Relaxed surfaces of LiSbCu (P-6m2)

Miller indices refer to the conventional cell with roughly a = 4.4 Å, c = 9.9 Å. A slab's termination, or an adsorbate's site, needn't be the most stable one. Unless it was free, the lattice is the bulk crystal's, which may come from another functional.

A (0001) slab (6 Cu, 6 Li and 6 Sb atoms), relaxed in r2SCAN with the first 9 atoms held:
18
Lattice="4.377 0 0 -2.1885 3.7906 0 0 0 32.637" pbc="T T F"
Li 0 0 12.518
Cu 2.189 1.264 14.132
Sb 0 2.527 14.132
Li 0 0 15.747
Cu 0 2.527 16.89
Sb 2.189 1.264 17.532
Li 0 0 19.007
Sb 2.189 1.264 20.483
Cu 0 2.527 21.125
Sb 2.189 1.264 7.783
Cu 0 2.527 7.83
Li 0 0 9.208
Sb 2.189 1.264 10.733
Cu 0 2.527 11.369
Li 0 0 22.159
Sb 0 2.527 23.884
Cu 2.189 1.264 23.986
Li 0 0 25.093

A (0001) slab (12 Cu, 12 Li and 12 Sb atoms), relaxed in r2SCAN with the first 22 atoms held:
36
Lattice="4.377 0 0 0 7.5812 0 0 0 33.7795" pbc="T T F"
Sb 2.189 1.264 11.875
Sb 0 5.054 11.875
Cu 0 2.527 12.518
Cu 2.189 6.318 12.518
Li 0 0 13.66
Li 2.189 3.791 13.66
Cu 2.189 1.264 15.275
Sb 0 2.527 15.275
Cu 0 5.054 15.275
Sb 2.189 6.318 15.275
Li 0 0 16.89
Li 2.189 3.791 16.89
Cu 0 2.527 18.032
Cu 2.189 6.318 18.032
Sb 2.189 1.264 18.674
Sb 0 5.054 18.674
Li 0 0 20.15
Li 2.189 3.791 20.15
Sb 2.189 1.264 21.625
Sb 0 5.054 21.625
Cu 0 2.527 22.267
Cu 2.189 6.318 22.267
Li 0 7.553 7.746
Sb 2.189 1.295 8.843
Cu 0 2.522 8.79
Sb 0 5.032 8.892
Cu 2.189 6.331 8.878
Li 2.189 3.8 10.354
Li 0 7.569 10.595
Li 2.189 3.782 23.308
Li 0 0.012 23.475
Cu 0 5.038 24.668
Cu 2.189 1.27 24.92
Sb 0 2.509 25.005
Sb 2.189 6.332 24.99
Li 2.189 3.828 26.208

A (10-13) slab (15 Cu, 15 Li and 15 Sb atoms), relaxed in r2SCAN with the first 13 atoms held:
45
Lattice="4.377 0 0 2.1885 14.9792 0 0 0 25.4589" pbc="T T F"
Sb 4.377 2.215 10.69
Cu 2.189 7.305 10.804
Sb 4.377 12.396 10.917
Cu 4.377 10.059 12.075
Sb 2.189 5.387 12.448
Cu 4.377 0.714 12.822
Li 2.189 2.417 12.867
Li 4.377 7.397 12.852
Li 2.189 12.397 12.86
Sb 4.377 14.316 13.157
Cu 4.377 4.428 13.271
Sb 2.189 9.518 13.384
Cu 2.189 7.181 14.542
Li 4.38 3.239 7.229
Sb 2.189 11.168 7.503
Li 4.378 13.041 7.929
Sb 2.191 4.794 8.022
Li 2.189 8.225 8.003
Sb 4.379 0.484 8.348
Cu 4.38 6.084 8.254
Cu 4.378 10.257 8.382
Cu 2.191 2.074 8.501
Cu 2.189 12.961 9.474
Sb 4.377 8.208 9.89
Li 2.189 10.304 10.304
Li 2.19 0.169 10.402
Cu 2.188 3.672 10.398
Li 4.376 5.229 10.571
Sb 4.378 2.479 14.903
Li 2.188 14.734 15.177
Li 2.189 4.573 15.33
Li 4.377 9.469 15.289
Cu 4.378 13.035 15.518
Sb 2.189 11.512 15.601
Sb 4.377 6.642 15.849
Cu 2.189 2.06 16.326
Cu 4.378 4.266 16.989
Cu 2.188 9.539 17.252
Cu 2.19 13.495 17.252
Li 4.377 11.394 17.601
Sb 4.378 14.671 17.596
Li 2.188 6.576 17.938
Li 4.378 1.692 17.995
Sb 4.377 8.502 18.093
Sb 2.189 3.782 18.278

A (10-12) slab (12 Cu, 12 Li and 12 Sb atoms), relaxed in r2SCAN with the first 14 atoms held:
36
Lattice="4.377 0 0 0 12.3504 0 0 0 25.9534" pbc="T T F"
Sb 2.189 1.135 10.736
Li 0 11.545 10.827
Sb 0 4.594 11.825
Li 2.189 6.645 11.819
Sb 0 8.829 11.917
Li 0 1.768 12.829
Cu 2.189 3.819 12.822
Cu 2.189 0.091 13.125
Cu 0 6.771 13.518
Sb 0 11.159 13.728
Li 2.189 9.218 13.82
Sb 2.189 2.267 14.817
Li 0 4.318 14.811
Sb 2.189 6.502 14.909
Li 2.189 1.374 7.251
Sb 0 3.07 7.503
Cu 2.189 4.402 7.775
Cu 0 0.554 8.665
Sb 2.189 11.272 8.806
Sb 2.189 6.752 8.922
Li 0 8.61 8.862
Cu 0 5.228 9.057
Cu 0 2.561 10.101
Li 2.189 4.065 10.178
Cu 2.189 9.054 10.409
Li 2.189 11.938 15.6
Cu 0 10.314 16.207
Cu 0 2.088 16.303
Cu 2.189 4.431 16.527
Li 0 6.686 16.764
Sb 2.189 8.808 16.76
Sb 0 4.156 17.897
Cu 2.189 11.12 17.867
Sb 0 -0.001 17.959
Li 2.189 2.074 18.003
Li 0 9.491 18.597

A (11-20) slab (15 Cu, 15 Li and 15 Sb atoms), relaxed in r2SCAN:
45
Lattice="7.5812 0 0 0 9.7497 0 0 0 23.034" pbc="T T F"
Sb 2.078 0 6.355
Sb 4.964 3.403 7.135
Sb 4.964 6.347 7.135
Li 7.536 1.705 7.24
Li 7.536 8.044 7.24
Cu 2.764 2.149 7.52
Cu 2.764 7.601 7.52
Cu 4.24 0 7.688
Li 7.22 4.875 7.675
Cu 1.672 0 8.962
Sb 6.35 0 9.205
Cu 6.351 2.787 9.3
Sb 1.346 3.375 9.288
Sb 1.346 6.375 9.288
Cu 6.351 6.962 9.3
Li 3.897 4.875 9.351
Li 3.964 1.648 9.674
Li 3.964 8.102 9.674
Sb 2.51 0 11.517
Cu 5.177 0 11.517
Li 0.019 1.593 11.517
Cu 2.541 2.835 11.517
Sb 5.153 3.428 11.517
Li 0.153 4.875 11.517
Sb 5.153 6.322 11.517
Cu 2.541 6.915 11.517
Li 0.019 8.157 11.517
Li 3.964 1.648 13.36
Li 3.964 8.102 13.36
Cu 6.351 2.787 13.734
Sb 1.346 3.375 13.746
Li 3.897 4.875 13.683
Sb 1.346 6.375 13.746
Cu 6.351 6.962 13.734
Sb 6.35 0 13.829
Cu 1.672 0 14.072
Cu 4.24 0 15.346
Li 7.22 4.875 15.359
Cu 2.764 2.149 15.514
Cu 2.764 7.601 15.514
Li 7.536 1.705 15.794
Li 7.536 8.044 15.794
Sb 4.964 3.403 15.899
Sb 4.964 6.347 15.899
Sb 2.078 0 16.679
